Relaxed structures: BiTe2

In BiTe2, one Te atom in 24 (site 3 of 4) was replaced by P or S. All runs used one cell of 36 atoms, in which the atoms and the lattice relaxed.

BiTe2 (C2/m), relaxed in HSE06+D3(BJ) (VASP):
{"group": "C2/m", "cell": {"a": 17.996, "b": 4.318, "c": 12.436, "beta": 128.76}, "sites": [["Bi", "4i", 0.1075, 0, 0.3803], ["Bi", "4i", 0.2018, 0, 0.0975], ["Te", "4i", 0.0372, 0.5, 0.9308], ["Te", "4i", 0.0898, 0.5, 0.5406], ["Te", "4i", 0.1503, 0, 0.8233], ["Te", "4i", 0.2106, 0.5, 0.337]]}

BiTe2 (C2/m), relaxed in optB88-vdW (CP2K):
{"group": "C2/m", "cell": {"a": 18.594, "b": 4.532, "c": 13.627, "beta": 127.36}, "sites": [["Bi", "4i", 0.1203, 0, 0.4175], ["Bi", "4i", 0.1918, 0, 0.0767], ["Te", "4i", 0.0357, 0.5, 0.9324], ["Te", "4i", 0.0942, 0.5, 0.559], ["Te", "4i", 0.1565, 0, 0.8324], ["Te", "4i", 0.1991, 0.5, 0.3356]]}

P substituting for Te (site 3 of 4) in BiTe2 (C2/m), 1 in 24, relaxed in r2SCAN+D3(BJ) (our DFT code):
36
Lattice="-9.0988 6.5846 -0.1202 9.0988 6.5846 0.1202 -1.0404 6.5846 -10.4309" pbc="T T T"
Te -2.239 8.73 -9.762
Te -2.239 17.608 -9.762
Te -2.215 13.169 -9.722
Bi 1.859 10.982 -9.502
Bi -7.267 13.169 -9.512
Bi 1.859 15.356 -9.502
Te -5.209 10.962 -8.699
Te 3.895 13.169 -8.675
Te -5.209 15.377 -8.699
Te -9.132 10.944 -7.057
Te -0.033 8.81 -6.937
Te -0.052 13.169 -6.871
Bi -2.113 6.585 -6.237
Bi -2.249 11.002 -6.124
Bi -2.249 15.337 -6.124
P 2.72 6.585 -5.763
Te -6.312 8.787 -5.831
Te 2.786 10.967 -5.711
Te -4.125 13.169 -4.818
Te -3.816 8.731 -4.698
Te 5.283 11.023 -4.578
Bi 1.387 4.621 -4.396
Bi 1.387 8.548 -4.396
Bi 0.992 13.169 -4.144
Te -1.002 6.585 -3.54
Te -1.055 10.989 -3.477
Te 8.044 8.765 -3.357
Te 4.182 4.364 -1.694
Te -4.929 6.585 -1.737
Te 4.182 8.805 -1.694
Bi -2.875 4.412 -0.894
Bi 6.256 6.585 -0.912
Bi -2.875 8.757 -0.894
Te 1.214 2.145 -0.67
Te 1.206 6.585 -0.694
Te 1.214 11.025 -0.67

P substituting for Te (site 3 of 4) in BiTe2 (C2/m), 1 in 24, relaxed in rVV10 (our DFT code):
36
Lattice="-9.2509 6.6801 -0.1026 9.2509 6.6801 0.1026 -1.0369 6.6801 -10.4926" pbc="T T T"
Te -2.267 8.853 -9.817
Te -2.242 13.36 -9.78
Te -2.267 17.868 -9.817
Bi 1.918 11.144 -9.546
Bi -7.355 13.36 -9.517
Bi 1.918 15.577 -9.546
Te -5.248 11.114 -8.699
Te 4.007 13.36 -8.704
Te -5.248 15.606 -8.699
Te -9.264 11.096 -7.113
Te -0.014 8.945 -7.01
Te -0.045 13.36 -6.944
Bi -2.146 6.68 -6.3
Bi -2.279 11.152 -6.175
Bi -2.279 15.569 -6.175
Te -6.422 8.907 -5.863
P 2.765 6.68 -5.789
Te 2.829 11.133 -5.761
Te -4.181 13.36 -4.829
Te -3.865 8.841 -4.712
Te 5.386 11.199 -4.609
Bi 1.41 4.67 -4.391
Bi 1.41 8.69 -4.391
Bi 1.039 13.36 -4.158
Te -1.023 6.68 -3.53
Te -1.065 11.141 -3.461
Te 8.186 8.899 -3.359
Te 4.227 4.426 -1.76
Te -5.036 6.68 -1.77
Te 4.227 8.934 -1.76
Bi 6.362 6.68 -0.975
Bi -2.923 4.477 -0.915
Bi -2.923 8.884 -0.915
Te 1.251 2.174 -0.683
Te 1.241 6.68 -0.711
Te 1.251 11.187 -0.683

P substituting for Te (site 3 of 4) in BiTe2 (C2/m), 1 in 24, relaxed in optB88-vdW (CP2K):
36
Lattice="-9.2795 6.6992 -0.1134 9.2795 6.6992 0.1134 -1.0483 6.6992 -10.8162" pbc="T T T"
Te -2.269 8.895 -10.099
Te -2.244 13.398 -10.066
Te -2.269 17.901 -10.099
Bi 1.898 11.17 -9.92
Bi -7.405 13.398 -9.925
Bi 1.898 15.627 -9.92
Te -5.318 11.159 -9.004
Te 3.973 13.398 -8.995
Te -5.318 15.638 -9.004
Te -9.34 11.135 -7.331
Te -0.061 8.963 -7.217
Te -0.103 13.398 -7.144
Bi -2.177 6.699 -6.37
Bi -2.284 11.172 -6.266
Bi -2.284 15.625 -6.266
Te -6.401 8.937 -6.118
P 2.801 6.699 -6.015
Te 2.879 11.16 -6.005
Te -4.226 13.398 -4.934
Te -3.91 8.867 -4.801
Te 5.37 11.23 -4.687
Bi 1.413 4.672 -4.639
Bi 1.413 8.726 -4.639
Bi 1.065 13.398 -4.408
Te -0.969 6.699 -3.653
Te -1.021 11.181 -3.587
Te 8.259 8.916 -3.474
Te 4.282 4.443 -1.771
Te -5.018 6.699 -1.803
Te 4.282 8.955 -1.771
Bi -2.924 4.485 -0.857
Bi 6.379 6.699 -0.887
Bi -2.924 8.913 -0.857
Te 1.228 2.197 -0.715
Te 1.228 6.699 -0.732
Te 1.228 11.201 -0.715

S substituting for Te (site 3 of 4) in BiTe2 (C2/m), 1 in 24, relaxed in r2SCAN+D3(BJ) (our DFT code):
36
Lattice="-9.0637 6.6255 -0.1039 9.0637 6.6255 0.1039 -1.017 6.6255 -10.4679" pbc="T T T"
Te -2.237 8.822 -9.768
Te -2.219 13.251 -9.753
Te -2.237 17.68 -9.768
Bi -7.273 13.251 -9.652
Bi 1.815 11.038 -9.578
Bi 1.815 15.464 -9.578
Te -5.237 11.06 -8.732
Te 3.857 13.251 -8.682
Te -5.237 15.442 -8.732
Te -9.058 11.059 -7.066
Te 0.005 8.817 -6.962
Te -0.053 13.251 -6.926
Bi -2.128 6.626 -6.231
Bi -2.198 11.024 -6.225
Bi -2.198 15.479 -6.225
Te -6.255 8.822 -5.879
Te 2.809 11.054 -5.775
S 2.829 6.626 -5.525
Te -3.955 13.251 -4.786
Te -3.773 8.819 -4.701
Te 5.291 11.058 -4.597
Bi 1.243 4.472 -4.326
Bi 1.243 8.779 -4.326
Bi 1.153 13.251 -4.269
Te -0.935 6.626 -3.564
Te -0.935 10.985 -3.578
Te 8.129 8.891 -3.474
Te -4.907 6.626 -1.779
Te 4.174 4.406 -1.699
Te 4.174 8.845 -1.699
Bi -2.874 4.43 -0.848
Bi 6.202 6.626 -0.801
Bi -2.874 8.821 -0.848
Te 1.175 2.214 -0.691
Te 1.187 6.626 -0.688
Te 1.175 11.037 -0.691

S substituting for Te (site 3 of 4) in BiTe2 (C2/m), 1 in 24, relaxed in rVV10 (our DFT code):
36
Lattice="-9.2121 6.7324 -0.1103 9.2121 6.7324 0.1103 -1.041 6.7324 -10.4783" pbc="T T T"
Te -2.292 8.96 -9.773
Te -2.272 13.465 -9.758
Te -2.292 17.969 -9.773
Bi 1.844 11.216 -9.565
Bi -7.385 13.465 -9.613
Bi 1.844 15.713 -9.565
Te -5.309 11.234 -8.688
Te -5.309 15.695 -8.688
Te 3.932 13.465 -8.644
Te -9.194 11.234 -7.111
Te 0.018 8.963 -7.001
Te -0.04 13.465 -6.96
Bi -2.167 6.732 -6.289
Bi -2.246 11.202 -6.273
Bi -2.246 15.727 -6.273
Te -6.383 8.963 -5.879
Te 2.829 11.234 -5.769
S 2.853 6.732 -5.532
Te -4.025 13.465 -4.805
Te -3.827 8.955 -4.716
Te 5.385 11.242 -4.605
Bi 1.259 4.55 -4.29
Bi 1.259 8.915 -4.29
Bi 1.153 13.465 -4.218
Te -0.983 6.732 -3.537
Te -0.978 11.157 -3.547
Te 8.234 9.04 -3.436
Te 4.235 4.477 -1.753
Te -5 6.732 -1.82
Te 4.235 8.988 -1.753
Bi -2.92 4.502 -0.876
Bi -2.92 8.962 -0.876
Bi 6.306 6.732 -0.834
Te 1.218 2.24 -0.698
Te 1.227 6.732 -0.701
Te 1.218 11.225 -0.698

S substituting for Te (site 3 of 4) in BiTe2 (C2/m), 1 in 24, relaxed in HSE06+D3(BJ) (VASP):
36
Lattice="-8.9186 6.4566 -0.1704 8.9186 6.4566 0.1704 -1.086 6.4566 -9.7311" pbc="T T T"
Te -2.302 8.591 -9.072
Te -2.286 12.913 -9.055
Te -2.302 17.236 -9.072
Bi -7.213 12.913 -8.866
Bi 1.726 10.76 -8.738
Bi 1.726 15.066 -8.738
Te -5.181 10.776 -8.056
Te -5.181 15.051 -8.056
Te 3.768 12.913 -7.95
Te -8.855 10.773 -6.644
Te 0.063 8.597 -6.473
Te 0.012 12.913 -6.423
Bi -2.13 6.457 -6.073
Bi -2.196 10.746 -6.052
Bi -2.196 15.081 -6.052
Te -6.277 8.576 -5.398
Te 2.642 10.793 -5.228
S 2.698 6.457 -5.026
Te -3.901 12.913 -4.58
Te -3.715 8.585 -4.505
Te 5.203 10.785 -4.335
Bi 1.141 4.366 -3.76
Bi 1.141 8.548 -3.76
Bi 1.047 12.913 -3.668
Te -1.101 6.457 -3.31
Te -1.089 10.691 -3.314
Te 7.829 8.679 -3.144
Te -4.856 6.457 -1.779
Te 4.077 4.294 -1.638
Te 4.077 8.619 -1.638
Bi -2.824 4.318 -0.955
Bi -2.824 8.595 -0.955
Bi 6.099 6.457 -0.853
Te 1.208 2.155 -0.665
Te 1.215 6.457 -0.663
Te 1.208 10.759 -0.665

S substituting for Te (site 3 of 4) in BiTe2 (C2/m), 1 in 24, relaxed in optB88-vdW (CP2K):
36
Lattice="-9.2183 6.7698 -0.1035 9.2183 6.7698 0.1035 -1.0299 6.7698 -10.8186" pbc="T T T"
Te -2.268 9.015 -10.074
Te -2.25 13.54 -10.057
Te -2.268 18.064 -10.074
Bi 1.841 11.278 -9.959
Bi -7.393 13.54 -10.01
Bi 1.841 15.802 -9.959
Te -5.345 11.302 -9.007
Te 3.908 13.54 -8.966
Te -5.345 15.777 -9.007
Te -9.257 11.299 -7.321
Te -0.039 9.01 -7.217
Te -0.088 13.54 -7.183
Bi -2.182 6.77 -6.35
Bi -2.243 11.263 -6.353
Bi -2.243 15.816 -6.353
Te -6.339 9.015 -6.128
Te 2.879 11.294 -6.024
S 2.877 6.77 -5.806
Te -4.051 13.54 -4.908
Te -3.848 9.011 -4.798
Te 5.37 11.298 -4.694
Bi 1.288 4.574 -4.558
Bi 1.288 8.965 -4.558
Bi 1.19 13.54 -4.492
Te -0.904 6.77 -3.656
Te -0.905 11.225 -3.674
Te 8.313 9.085 -3.57
Te 4.268 4.503 -1.769
Te -4.975 6.77 -1.836
Te 4.268 9.037 -1.769
Bi -2.917 4.525 -0.815
Bi 6.317 6.77 -0.778
Bi -2.917 9.014 -0.815
Te 1.193 2.259 -0.734
Te 1.204 6.77 -0.73
Te 1.193 11.281 -0.734
